Relaxed structures from a DFT study of SiH3(NEt2) adsorbed on bare Rh(111)

They can include metastable forms and reference structures, such as a clean host or a free molecule. Learned potentials proposed many of the starting structures, and made any amorphous part.

A slab (C4H13NRh64Si), relaxed in r2SCAN+rVV10 with the first 32 atoms held:
83
Lattice="10.7142 0 0 -5.3571 9.2788 0 0 0 27" pbc="T T F"
Rh 0 1.546 5
Rh 2.679 1.546 5
Rh 5.357 1.546 5
Rh 8.036 1.546 5
Rh -1.339 3.866 5
Rh 1.339 3.866 5
Rh 4.018 3.866 5
Rh 6.696 3.866 5
Rh -2.679 6.186 5
Rh 0 6.186 5
Rh 2.679 6.186 5
Rh 5.357 6.186 5
Rh -4.018 8.506 5
Rh -1.339 8.506 5
Rh 1.339 8.506 5
Rh 4.018 8.506 5
Rh 1.339 0.773 7.187
Rh 4.018 0.773 7.187
Rh 6.696 0.773 7.187
Rh 9.375 0.773 7.187
Rh 0 3.093 7.187
Rh 2.679 3.093 7.187
Rh 5.357 3.093 7.187
Rh 8.036 3.093 7.187
Rh -1.339 5.413 7.187
Rh 1.339 5.413 7.187
Rh 4.018 5.413 7.187
Rh 6.696 5.413 7.187
Rh -2.679 7.732 7.187
Rh 0 7.732 7.187
Rh 2.679 7.732 7.187
Rh 5.357 7.732 7.187
Rh -0.002 0.012 9.337
Rh 2.679 0.002 9.331
Rh 8.029 0.004 9.333
Rh -1.333 2.325 9.339
Rh 1.33 2.328 9.343
Rh 4.014 2.323 9.329
Rh 6.698 2.324 9.341
Rh -2.673 4.644 9.34
Rh 2.66 4.641 9.342
Rh 5.352 4.636 9.335
Rh -4.011 6.955 9.336
Rh -1.34 6.952 9.342
Rh 1.338 6.955 9.338
Rh 4.004 6.955 9.337
Rh -0.002 9.276 9.34
Rh -0.007 4.641 9.364
Rh -0.017 1.507 11.521
Rh 2.706 1.524 11.52
Rh 8.025 1.514 11.511
Rh 5.339 1.56 11.49
Rh 4.021 3.873 11.486
Rh 6.643 3.888 11.518
Rh -2.727 6.212 11.496
Rh 2.703 6.194 11.493
Rh 5.345 6.192 11.485
Rh -4.032 8.495 11.482
Rh -1.383 8.537 11.516
Rh 1.362 8.534 11.512
Rh 4.013 8.506 11.481
Rh -1.397 3.852 11.576
Rh 1.38 3.854 11.618
Rh -0.005 6.242 11.571
H 1.439 2.308 12.512
H 7.993 3.093 12.521
H -0.013 7.762 12.514
Si -0.048 4.698 13.214
H -0.867 2.185 14.4
H -1.989 6.903 14.665
H 0.493 6.832 14.8
N -0.14 4.846 14.897
H 0.778 2.259 15.048
C -0.277 2.394 15.297
C -0.108 6.202 15.461
C -1.489 6.819 15.634
C -0.539 3.791 15.828
H -0.552 1.654 16.049
H -1.601 3.896 16.082
H -1.406 7.821 16.059
H -2.12 6.223 16.295
H 0.42 6.151 16.42
H 0.027 3.945 16.755

A slab (C4H13NRh64Si), relaxed in r2SCAN+rVV10 with the first 32 atoms held:
83
Lattice="10.7142 0 0 -5.3571 9.2788 0 0 0 27" pbc="T T F"
Rh 0 1.546 5
Rh 2.679 1.546 5
Rh 5.357 1.546 5
Rh 8.036 1.546 5
Rh -1.339 3.866 5
Rh 1.339 3.866 5
Rh 4.018 3.866 5
Rh 6.696 3.866 5
Rh -2.679 6.186 5
Rh 0 6.186 5
Rh 2.679 6.186 5
Rh 5.357 6.186 5
Rh -4.018 8.506 5
Rh -1.339 8.506 5
Rh 1.339 8.506 5
Rh 4.018 8.506 5
Rh 1.339 0.773 7.187
Rh 4.018 0.773 7.187
Rh 6.696 0.773 7.187
Rh 9.375 0.773 7.187
Rh 0 3.093 7.187
Rh 2.679 3.093 7.187
Rh 5.357 3.093 7.187
Rh 8.036 3.093 7.187
Rh -1.339 5.413 7.187
Rh 1.339 5.413 7.187
Rh 4.018 5.413 7.187
Rh 6.696 5.413 7.187
Rh -2.679 7.732 7.187
Rh 0 7.732 7.187
Rh 2.679 7.732 7.187
Rh 5.357 7.732 7.187
Rh 1.336 2.332 9.337
Rh 4.018 2.325 9.334
Rh 6.692 2.318 9.341
Rh 9.366 2.324 9.333
Rh -2.68 4.643 9.341
Rh 0.005 4.644 9.338
Rh 2.67 4.649 9.342
Rh 5.352 4.642 9.337
Rh -1.334 6.964 9.34
Rh 4.004 6.961 9.343
Rh 6.692 6.955 9.335
Rh -2.671 9.274 9.336
Rh -0.001 9.273 9.342
Rh 2.676 9.272 9.341
Rh 5.343 9.274 9.337
Rh 1.335 6.963 9.364
Rh -0.005 1.548 11.481
Rh 2.662 1.549 11.485
Rh 5.313 1.579 11.517
Rh 8.057 1.571 11.513
Rh -1.35 3.835 11.514
Rh 1.332 3.831 11.494
Rh 4.017 3.839 11.514
Rh 6.688 3.871 11.493
Rh -2.727 6.207 11.515
Rh 5.38 6.199 11.514
Rh -4.029 8.517 11.484
Rh -1.387 8.533 11.498
Rh 4.042 8.528 11.494
Rh -0.05 6.167 11.566
Rh 2.704 6.167 11.6
Rh 1.327 8.556 11.585
H 6.68 0.802 12.519
H -1.376 5.408 12.518
H 4.016 5.415 12.537
Si 1.314 6.98 13.216
H 0.713 4.367 14.414
H -1.114 8.663 14.508
H 2.428 4.641 14.756
N 1.156 7.092 14.895
H 1.28 9.18 14.873
C 1.429 4.634 15.198
C 0.802 8.398 15.469
C -0.699 8.644 15.521
C 1.091 5.971 15.829
H 4.444 0.328 15.99
H 1.398 3.849 15.955
H -1.218 7.867 16.085
H 0.086 5.925 16.268
H 1.243 8.449 16.472
H 1.786 6.179 16.653

A slab (C4H13NRh64Si), relaxed in r2SCAN+rVV10 with the first 32 atoms held:
83
Lattice="10.7142 0 0 -5.3571 9.2788 0 0 0 27" pbc="T T F"
Rh 0 1.546 5
Rh 2.679 1.546 5
Rh 5.357 1.546 5
Rh 8.036 1.546 5
Rh -1.339 3.866 5
Rh 1.339 3.866 5
Rh 4.018 3.866 5
Rh 6.696 3.866 5
Rh -2.679 6.186 5
Rh 0 6.186 5
Rh 2.679 6.186 5
Rh 5.357 6.186 5
Rh -4.018 8.506 5
Rh -1.339 8.506 5
Rh 1.339 8.506 5
Rh 4.018 8.506 5
Rh 1.339 0.773 7.187
Rh 4.018 0.773 7.187
Rh 6.696 0.773 7.187
Rh 9.375 0.773 7.187
Rh 0 3.093 7.187
Rh 2.679 3.093 7.187
Rh 5.357 3.093 7.187
Rh 8.036 3.093 7.187
Rh -1.339 5.413 7.187
Rh 1.339 5.413 7.187
Rh 4.018 5.413 7.187
Rh 6.696 5.413 7.187
Rh -2.679 7.732 7.187
Rh 0 7.732 7.187
Rh 2.679 7.732 7.187
Rh 5.357 7.732 7.187
Rh 5.345 0.003 9.339
Rh 8.044 0.002 9.342
Rh 4.013 2.318 9.336
Rh 6.695 2.322 9.325
Rh 9.366 2.32 9.327
Rh -2.68 4.641 9.336
Rh 0 4.631 9.337
Rh 2.673 4.631 9.337
Rh 5.352 4.641 9.339
Rh -1.349 6.969 9.334
Rh 1.334 6.966 9.331
Rh 4.02 6.971 9.335
Rh 6.692 6.958 9.335
Rh 0.01 0.001 9.351
Rh 2.666 0.004 9.353
Rh 1.336 2.305 9.355
Rh 5.383 1.565 11.503
Rh 7.986 1.573 11.506
Rh -1.35 3.888 11.489
Rh 1.329 3.902 11.501
Rh 4.008 3.886 11.487
Rh 6.688 3.868 11.481
Rh -2.66 6.17 11.52
Rh -0.004 6.188 11.482
Rh 2.673 6.185 11.482
Rh 5.324 6.175 11.515
Rh -1.304 8.475 11.519
Rh 1.332 8.491 11.49
Rh 3.973 8.48 11.521
Rh -0.039 1.593 11.597
Rh 2.694 1.582 11.618
Rh -4.016 8.472 11.603
H 4.062 0.847 12.506
H 9.317 0.853 12.501
H 6.696 6.941 12.53
Si 1.287 0.79 13.249
H -2.314 8.129 14.46
H -0.352 2.288 14.742
N 1.096 0.801 14.927
H 9.136 0.118 14.956
H 3.801 0.327 15.077
C -2.195 8.762 15.345
C -0.042 1.543 15.482
C 9.487 0.658 15.839
C -3.535 9.237 15.876
H -1.684 8.169 16.105
H 8.664 1.268 16.215
H -4.148 8.372 16.155
H 0.311 2.094 16.363
H 4.387 9.207 16.609
H 1.973 0.55 16.787

A slab (C4H13NRh64Si), relaxed in r2SCAN+rVV10 with the first 32 atoms held:
83
Lattice="10.7142 0 0 -5.3571 9.2788 0 0 0 27" pbc="T T F"
Rh 0 1.546 5
Rh 2.679 1.546 5
Rh 5.357 1.546 5
Rh 8.036 1.546 5
Rh -1.339 3.866 5
Rh 1.339 3.866 5
Rh 4.018 3.866 5
Rh 6.696 3.866 5
Rh -2.679 6.186 5
Rh 0 6.186 5
Rh 2.679 6.186 5
Rh 5.357 6.186 5
Rh -4.018 8.506 5
Rh -1.339 8.506 5
Rh 1.339 8.506 5
Rh 4.018 8.506 5
Rh 1.339 0.773 7.187
Rh 4.018 0.773 7.187
Rh 6.696 0.773 7.187
Rh 9.375 0.773 7.187
Rh 0 3.093 7.187
Rh 2.679 3.093 7.187
Rh 5.357 3.093 7.187
Rh 8.036 3.093 7.187
Rh -1.339 5.413 7.187
Rh 1.339 5.413 7.187
Rh 4.018 5.413 7.187
Rh 6.696 5.413 7.187
Rh -2.679 7.732 7.187
Rh 0 7.732 7.187
Rh 2.679 7.732 7.187
Rh 5.357 7.732 7.187
Rh 0.006 0.004 9.34
Rh 5.338 0.002 9.342
Rh -1.333 2.316 9.336
Rh 1.339 2.312 9.342
Rh 4.016 2.316 9.338
Rh 6.682 2.316 9.337
Rh 0 4.641 9.331
Rh 2.676 4.637 9.339
Rh 5.35 4.643 9.334
Rh -2.681 4.651 9.337
Rh -4.011 6.964 9.339
Rh -1.349 6.968 9.343
Rh 1.336 6.962 9.329
Rh 4.019 6.964 9.342
Rh 2.673 9.275 9.335
Rh 2.672 0.002 9.364
Rh -0.049 1.572 11.496
Rh 5.381 1.555 11.493
Rh 8.024 1.553 11.485
Rh -1.353 3.855 11.482
Rh 1.295 3.897 11.515
Rh 4.04 3.894 11.511
Rh 6.692 3.866 11.481
Rh -2.696 6.146 11.521
Rh 0.028 6.163 11.52
Rh 2.661 6.199 11.49
Rh 5.347 6.153 11.512
Rh 1.342 8.512 11.486
Rh 3.964 8.527 11.518
Rh 2.673 1.602 11.572
Rh -4.076 8.49 11.575
Rh -1.299 8.493 11.619
H 2.666 3.123 12.514
H -1.239 6.947 12.512
H 5.315 7.731 12.521
Si 2.63 0.056 13.215
H -3.489 6.794 14.385
H 0.621 2.202 14.645
H 3.102 2.198 14.816
N 2.522 0.195 14.897
H -1.854 6.909 15.052
C -2.914 7.017 15.289
C 2.508 1.549 15.466
C 1.109 2.127 15.621
C -3.218 8.405 15.819
H -3.179 6.269 16.037
H 1.159 3.13 16.052
H -4.286 8.482 16.06
H 0.485 1.511 16.27
H 3.024 1.509 16.433
H -2.669 8.571 16.754

A slab (C4H13NRh64Si), relaxed in r2SCAN+rVV10 with the first 32 atoms held:
83
Lattice="10.7142 0 0 -5.3571 9.2788 0 0 0 27" pbc="T T F"
Rh 0 1.546 5
Rh 2.679 1.546 5
Rh 5.357 1.546 5
Rh 8.036 1.546 5
Rh -1.339 3.866 5
Rh 1.339 3.866 5
Rh 4.018 3.866 5
Rh 6.696 3.866 5
Rh -2.679 6.186 5
Rh 0 6.186 5
Rh 2.679 6.186 5
Rh 5.357 6.186 5
Rh -4.018 8.506 5
Rh -1.339 8.506 5
Rh 1.339 8.506 5
Rh 4.018 8.506 5
Rh 1.339 0.773 7.187
Rh 4.018 0.773 7.187
Rh 6.696 0.773 7.187
Rh 9.375 0.773 7.187
Rh 0 3.093 7.187
Rh 2.679 3.093 7.187
Rh 5.357 3.093 7.187
Rh 8.036 3.093 7.187
Rh -1.339 5.413 7.187
Rh 1.339 5.413 7.187
Rh 4.018 5.413 7.187
Rh 6.696 5.413 7.187
Rh -2.679 7.732 7.187
Rh 0 7.732 7.187
Rh 2.679 7.732 7.187
Rh 5.357 7.732 7.187
Rh 0 0.002 9.331
Rh 5.35 0.004 9.334
Rh 8.033 0.012 9.337
Rh 1.336 2.323 9.329
Rh 4.019 2.324 9.342
Rh 6.703 2.325 9.339
Rh 9.365 2.329 9.343
Rh -0.019 4.641 9.343
Rh 2.673 4.636 9.335
Rh 5.363 4.644 9.339
Rh -1.341 6.955 9.338
Rh 1.325 6.955 9.337
Rh 4.024 6.955 9.336
Rh 6.695 6.952 9.343
Rh -2.681 9.276 9.339
Rh 8.029 4.642 9.364
Rh 0.028 1.525 11.52
Rh 5.347 1.514 11.511
Rh 8.018 1.507 11.52
Rh 2.66 1.56 11.49
Rh 1.342 3.873 11.486
Rh 3.964 3.888 11.518
Rh 0.024 6.194 11.493
Rh 2.667 6.192 11.485
Rh 5.308 6.212 11.497
Rh -4.062 8.537 11.516
Rh -1.317 8.534 11.511
Rh 1.335 8.506 11.481
Rh 4.004 8.495 11.482
Rh -1.3 3.854 11.621
Rh 6.638 3.851 11.574
Rh -2.684 6.242 11.572
H -1.239 2.308 12.512
H 5.314 3.092 12.521
H -2.692 7.762 12.514
Si 7.984 4.697 13.215
H 7.231 2.154 14.382
H 5.943 6.824 14.622
H -2.294 6.848 14.82
N 7.865 4.837 14.897
H 8.865 2.28 15.051
C 7.804 2.38 15.286
C -2.886 6.192 15.464
C 6.42 6.753 15.604
C 7.489 3.765 15.818
H 7.544 1.629 16.033
H -4.261 7.755 16.036
H 6.42 3.834 16.057
H 5.796 6.128 16.245
H -2.381 6.159 16.436
H 8.035 3.934 16.754

A slab (C4H13NRh64Si), relaxed in r2SCAN+rVV10 with the first 32 atoms held:
83
Lattice="10.7142 0 0 -5.3571 9.2788 0 0 0 27" pbc="T T F"
Rh 0 1.546 5
Rh 2.679 1.546 5
Rh 5.357 1.546 5
Rh 8.036 1.546 5
Rh -1.339 3.866 5
Rh 1.339 3.866 5
Rh 4.018 3.866 5
Rh 6.696 3.866 5
Rh -2.679 6.186 5
Rh 0 6.186 5
Rh 2.679 6.186 5
Rh 5.357 6.186 5
Rh -4.018 8.506 5
Rh -1.339 8.506 5
Rh 1.339 8.506 5
Rh 4.018 8.506 5
Rh 1.339 0.773 7.187
Rh 4.018 0.773 7.187
Rh 6.696 0.773 7.187
Rh 9.375 0.773 7.187
Rh 0 3.093 7.187
Rh 2.679 3.093 7.187
Rh 5.357 3.093 7.187
Rh 8.036 3.093 7.187
Rh -1.339 5.413 7.187
Rh 1.339 5.413 7.187
Rh 4.018 5.413 7.187
Rh 6.696 5.413 7.187
Rh -2.679 7.732 7.187
Rh 0 7.732 7.187
Rh 2.679 7.732 7.187
Rh 5.357 7.732 7.187
Rh 1.332 2.325 9.332
Rh 4.01 2.321 9.33
Rh 6.693 2.328 9.331
Rh 9.369 2.328 9.334
Rh -2.675 4.647 9.349
Rh -0.01 4.644 9.343
Rh 2.667 4.644 9.337
Rh 5.355 4.643 9.333
Rh -4.016 6.959 9.344
Rh 1.333 6.96 9.329
Rh 4.016 6.955 9.339
Rh -2.681 9.27 9.34
Rh -0.009 9.269 9.341
Rh 2.668 9.273 9.334
Rh 5.356 9.273 9.332
Rh -1.346 6.952 9.373
Rh -0.016 1.55 11.484
Rh 8.022 1.544 11.485
Rh 2.664 1.558 11.479
Rh 5.352 1.555 11.48
Rh -1.359 3.828 11.518
Rh 1.348 3.826 11.513
Rh 6.665 3.845 11.484
Rh 4.016 3.858 11.488
Rh 2.692 6.201 11.51
Rh 5.319 6.189 11.491
Rh -4.054 8.529 11.484
Rh -1.35 8.549 11.524
Rh 1.339 8.52 11.486
Rh 4.001 8.518 11.486
Rh -0.004 6.183 11.584
Rh -2.755 6.186 11.662
H 1.338 5.44 12.501
H -3.256 6.128 13.187
Si -1.35 5.84 13.444
H -1.069 8.791 13.428
H -2.692 8.265 14.017
H -1.354 4.53 14.165
C -1.653 8.366 14.338
N -1.136 7.067 14.681
H 0.89 7.643 14.785
H 0.95 5.145 14.869
H 3.287 1.063 15.013
C 3.806 0.179 15.388
C 0.147 7.102 15.397
H 4.836 0.463 15.6
C 0.686 5.729 15.754
H -0.038 5.161 16.339
H 1.594 5.847 16.346
H 0.009 7.678 16.315
H -2.032 9.14 16.316

A slab (C4H13NRh64Si), relaxed in r2SCAN+rVV10 with the first 32 atoms held:
83
Lattice="10.7142 0 0 -5.3571 9.2788 0 0 0 27" pbc="T T F"
Rh 0 1.546 5
Rh 2.679 1.546 5
Rh 5.357 1.546 5
Rh 8.036 1.546 5
Rh -1.339 3.866 5
Rh 1.339 3.866 5
Rh 4.018 3.866 5
Rh 6.696 3.866 5
Rh -2.679 6.186 5
Rh 0 6.186 5
Rh 2.679 6.186 5
Rh 5.357 6.186 5
Rh -4.018 8.506 5
Rh -1.339 8.506 5
Rh 1.339 8.506 5
Rh 4.018 8.506 5
Rh 1.339 0.773 7.187
Rh 4.018 0.773 7.187
Rh 6.696 0.773 7.187
Rh 9.375 0.773 7.187
Rh 0 3.093 7.187
Rh 2.679 3.093 7.187
Rh 5.357 3.093 7.187
Rh 8.036 3.093 7.187
Rh -1.339 5.413 7.187
Rh 1.339 5.413 7.187
Rh 4.018 5.413 7.187
Rh 6.696 5.413 7.187
Rh -2.679 7.732 7.187
Rh 0 7.732 7.187
Rh 2.679 7.732 7.187
Rh 5.357 7.732 7.187
Rh -0.003 0.013 9.337
Rh 2.679 0.005 9.334
Rh 8.027 0.004 9.333
Rh -1.334 2.324 9.338
Rh 1.331 2.33 9.341
Rh 4.013 2.323 9.337
Rh 6.695 2.323 9.341
Rh -2.673 4.644 9.34
Rh 2.665 4.642 9.343
Rh 5.353 4.636 9.335
Rh -4.01 6.955 9.336
Rh -1.34 6.953 9.342
Rh 1.336 6.952 9.342
Rh 4.003 6.954 9.337
Rh -0.004 9.277 9.341
Rh -0.004 4.643 9.364
Rh -0.008 1.512 11.494
Rh 2.678 1.519 11.514
Rh 8.025 1.515 11.514
Rh 5.349 1.551 11.493
Rh 4.041 3.88 11.514
Rh 6.649 3.887 11.515
Rh -2.727 6.213 11.498
Rh 2.702 6.208 11.494
Rh 5.346 6.198 11.484
Rh -4.034 8.508 11.485
Rh -1.383 8.538 11.517
Rh 1.361 8.53 11.513
Rh 4.013 8.507 11.481
Rh -1.389 3.847 11.567
Rh 1.365 3.847 11.599
Rh -0.012 6.237 11.585
H 2.677 3.096 12.537
H 7.998 3.088 12.519
H -0.017 7.761 12.519
Si -0.023 4.66 13.216
H -0.63 2.049 14.425
H -2.447 6.342 14.526
H 1.09 2.318 14.745
N -0.173 4.774 14.896
H -0.049 6.861 14.87
C 0.097 2.315 15.2
C -0.522 6.08 15.472
C -2.023 6.326 15.535
C -0.229 3.654 15.833
H 0.073 1.531 15.958
H -2.233 7.29 16.004
H -2.537 5.551 16.106
H -1.228 3.612 16.285
H -0.073 6.132 16.47
H 0.478 3.861 16.646

A slab (C4H13NRh64Si), relaxed in r2SCAN+rVV10 with the first 32 atoms held:
83
Lattice="10.7142 0 0 -5.3571 9.2788 0 0 0 27" pbc="T T F"
Rh 0 1.546 5
Rh 2.679 1.546 5
Rh 5.357 1.546 5
Rh 8.036 1.546 5
Rh -1.339 3.866 5
Rh 1.339 3.866 5
Rh 4.018 3.866 5
Rh 6.696 3.866 5
Rh -2.679 6.186 5
Rh 0 6.186 5
Rh 2.679 6.186 5
Rh 5.357 6.186 5
Rh -4.018 8.506 5
Rh -1.339 8.506 5
Rh 1.339 8.506 5
Rh 4.018 8.506 5
Rh 1.339 0.773 7.187
Rh 4.018 0.773 7.187
Rh 6.696 0.773 7.187
Rh 9.375 0.773 7.187
Rh 0 3.093 7.187
Rh 2.679 3.093 7.187
Rh 5.357 3.093 7.187
Rh 8.036 3.093 7.187
Rh -1.339 5.413 7.187
Rh 1.339 5.413 7.187
Rh 4.018 5.413 7.187
Rh 6.696 5.413 7.187
Rh -2.679 7.732 7.187
Rh 0 7.732 7.187
Rh 2.679 7.732 7.187
Rh 5.357 7.732 7.187
Rh 1.336 2.333 9.337
Rh 4.019 2.325 9.334
Rh 6.692 2.318 9.341
Rh 9.366 2.324 9.333
Rh -2.68 4.643 9.341
Rh 0.005 4.644 9.338
Rh 2.67 4.649 9.341
Rh 5.352 4.642 9.337
Rh -1.333 6.963 9.341
Rh 4.004 6.962 9.343
Rh 6.692 6.955 9.335
Rh -2.671 9.274 9.336
Rh -0.001 9.273 9.342
Rh 2.676 9.272 9.341
Rh 5.343 9.274 9.337
Rh 1.335 6.963 9.364
Rh -0.005 1.548 11.481
Rh 2.663 1.549 11.484
Rh 5.313 1.579 11.517
Rh 8.057 1.572 11.513
Rh -1.35 3.835 11.514
Rh 1.332 3.831 11.494
Rh 4.017 3.839 11.514
Rh 6.688 3.871 11.493
Rh -2.726 6.207 11.515
Rh 5.38 6.199 11.514
Rh -4.029 8.518 11.484
Rh -1.387 8.533 11.497
Rh 4.042 8.528 11.494
Rh -0.049 6.167 11.57
Rh 2.705 6.167 11.598
Rh 1.328 8.557 11.584
H 6.681 0.804 12.518
H -1.376 5.409 12.52
H 4.016 5.414 12.536
Si 1.318 6.983 13.216
H 0.599 4.405 14.453
H -1.006 8.78 14.599
H 2.339 4.592 14.718
N 1.195 7.104 14.897
H 1.426 9.183 14.863
C 1.361 4.637 15.203
C 0.934 8.427 15.481
C -0.55 8.748 15.594
C 1.12 5.992 15.841
H 1.326 3.857 15.965
H 4.664 0.446 16.062
H -1.082 8.004 16.188
H 0.136 5.998 16.327
H 1.418 8.456 16.464
H 1.865 6.17 16.628

A slab (C4H13NRh64Si), relaxed in rev-vdW-DF2 with the first 32 atoms held:
83
Lattice="10.7806 0 0 -5.3903 9.3363 0 0 0 27.1674" pbc="T T F"
Rh 0 1.556 5.031
Rh 2.696 1.556 5.031
Rh 5.39 1.556 5.031
Rh 8.086 1.556 5.031
Rh -1.347 3.89 5.031
Rh 1.347 3.89 5.031
Rh 4.043 3.89 5.031
Rh 6.737 3.89 5.031
Rh -2.696 6.224 5.031
Rh 0 6.224 5.031
Rh 2.696 6.224 5.031
Rh 5.39 6.224 5.031
Rh -4.043 8.559 5.031
Rh -1.347 8.559 5.031
Rh 1.347 8.559 5.031
Rh 4.043 8.559 5.031
Rh 1.347 0.778 7.232
Rh 4.043 0.778 7.232
Rh 6.737 0.778 7.232
Rh 9.433 0.778 7.232
Rh 0 3.112 7.232
Rh 2.696 3.112 7.232
Rh 5.39 3.112 7.232
Rh 8.086 3.112 7.232
Rh -1.347 5.447 7.232
Rh 1.347 5.447 7.232
Rh 4.043 5.447 7.232
Rh 6.738 5.447 7.232
Rh -2.696 7.78 7.232
Rh 0 7.78 7.232
Rh 2.696 7.78 7.232
Rh 5.39 7.78 7.232
Rh -0.005 0.011 9.396
Rh 2.694 0.005 9.394
Rh 5.385 0 9.402
Rh 8.076 0.005 9.394
Rh -1.344 2.338 9.398
Rh 1.338 2.344 9.402
Rh 4.037 2.337 9.397
Rh 6.735 2.338 9.401
Rh -2.691 4.673 9.402
Rh -0.005 4.672 9.421
Rh 2.681 4.671 9.404
Rh 5.385 4.665 9.395
Rh -4.038 6.999 9.395
Rh -1.35 6.997 9.403
Rh 1.344 6.996 9.402
Rh 4.029 6.999 9.396
Rh -0.008 1.521 11.565
Rh 2.694 1.529 11.586
Rh 8.075 1.525 11.586
Rh 5.382 1.56 11.566
Rh -1.397 3.871 11.637
Rh 4.065 3.903 11.586
Rh 6.691 3.911 11.587
Rh 2.719 6.246 11.567
Rh 5.379 6.235 11.557
Rh -2.743 6.251 11.571
Rh -4.058 8.561 11.557
Rh -1.391 8.589 11.588
Rh 1.368 8.583 11.585
Rh 4.037 8.56 11.553
Rh 1.373 3.871 11.666
Rh -0.012 6.275 11.65
H 2.694 3.112 12.616
H 8.048 3.107 12.6
H -0.017 7.811 12.598
Si -0.026 4.692 13.3
H -0.551 2.067 14.48
H -2.415 6.462 14.739
H 0.037 6.902 14.918
H 1.136 2.366 14.972
N -0.17 4.815 14.992
C 0.095 2.35 15.327
C -0.432 6.146 15.568
C -1.919 6.461 15.723
C -0.312 3.69 15.922
H 0.003 1.563 16.089
H -2.052 7.457 16.172
H -1.357 3.633 16.279
H -2.429 5.728 16.365
H 0.085 6.197 16.543
H 0.314 3.911 16.807

A slab (C4H13NRh64Si), relaxed in vdW-DF2 with the first 32 atoms held:
83
Lattice="11.1738 0 0 -5.5869 9.6768 0 0 0 28.1583" pbc="T T F"
Rh 0 1.612 5.215
Rh 2.794 1.612 5.215
Rh 5.587 1.612 5.215
Rh 8.381 1.612 5.215
Rh -1.396 4.032 5.215
Rh 1.396 4.032 5.215
Rh 4.19 4.032 5.215
Rh 6.983 4.032 5.215
Rh -2.794 6.451 5.215
Rh 0 6.451 5.215
Rh 2.794 6.451 5.215
Rh 5.587 6.451 5.215
Rh -4.19 8.871 5.215
Rh -1.396 8.871 5.215
Rh 1.396 8.871 5.215
Rh 4.19 8.871 5.215
Rh 1.396 0.806 7.495
Rh 4.19 0.806 7.495
Rh 6.983 0.806 7.495
Rh 9.777 0.806 7.495
Rh 0 3.226 7.495
Rh 2.794 3.226 7.495
Rh 5.587 3.226 7.495
Rh 8.381 3.226 7.495
Rh -1.396 5.645 7.495
Rh 1.396 5.645 7.495
Rh 4.19 5.645 7.495
Rh 6.983 5.645 7.495
Rh -2.794 8.064 7.495
Rh 0 8.064 7.495
Rh 2.794 8.064 7.495
Rh 5.587 8.064 7.495
Rh -0.005 0.012 9.732
Rh 2.793 0.006 9.734
Rh 8.369 0.006 9.733
Rh -1.393 2.427 9.737
Rh 1.385 2.433 9.741
Rh 4.183 2.424 9.736
Rh 6.981 2.425 9.741
Rh -2.787 4.842 9.743
Rh 2.775 4.841 9.743
Rh 5.582 4.835 9.735
Rh -4.184 7.254 9.732
Rh -1.397 7.251 9.743
Rh 1.391 7.25 9.74
Rh 4.175 7.255 9.733
Rh -0.006 9.675 9.741
Rh -0.006 4.843 9.77
Rh -0.008 1.57 11.978
Rh 2.792 1.579 12.012
Rh 5.577 1.618 11.982
Rh 8.372 1.574 12.012
Rh 4.219 4.049 12.011
Rh 6.93 4.059 12.018
Rh -2.85 6.483 11.985
Rh 2.825 6.478 11.981
Rh 5.576 6.463 11.975
Rh -4.207 8.873 11.975
Rh -1.45 8.905 12.018
Rh 1.426 8.898 12.011
Rh 4.184 8.873 11.972
Rh -1.444 4.012 12.087
Rh 1.421 4.014 12.118
Rh -0.011 6.504 12.098
H 2.8 3.219 13.01
H 8.327 3.212 12.991
H -0.02 8.114 12.989
Si -0.027 4.871 13.75
H -0.241 2.147 14.979
H -2.37 6.7 15.405
H 0.114 7.067 15.424
N -0.143 4.976 15.461
H 1.305 2.601 15.714
C 0.233 2.502 15.898
C -0.333 6.32 16.083
C -1.808 6.682 16.343
C -0.374 3.827 16.382
H -1.45 3.695 16.553
H 0.08 1.736 16.662
H -1.873 7.674 16.797
H -2.287 5.969 17.017
H 0.234 6.335 17.021
H 0.073 4.098 17.345
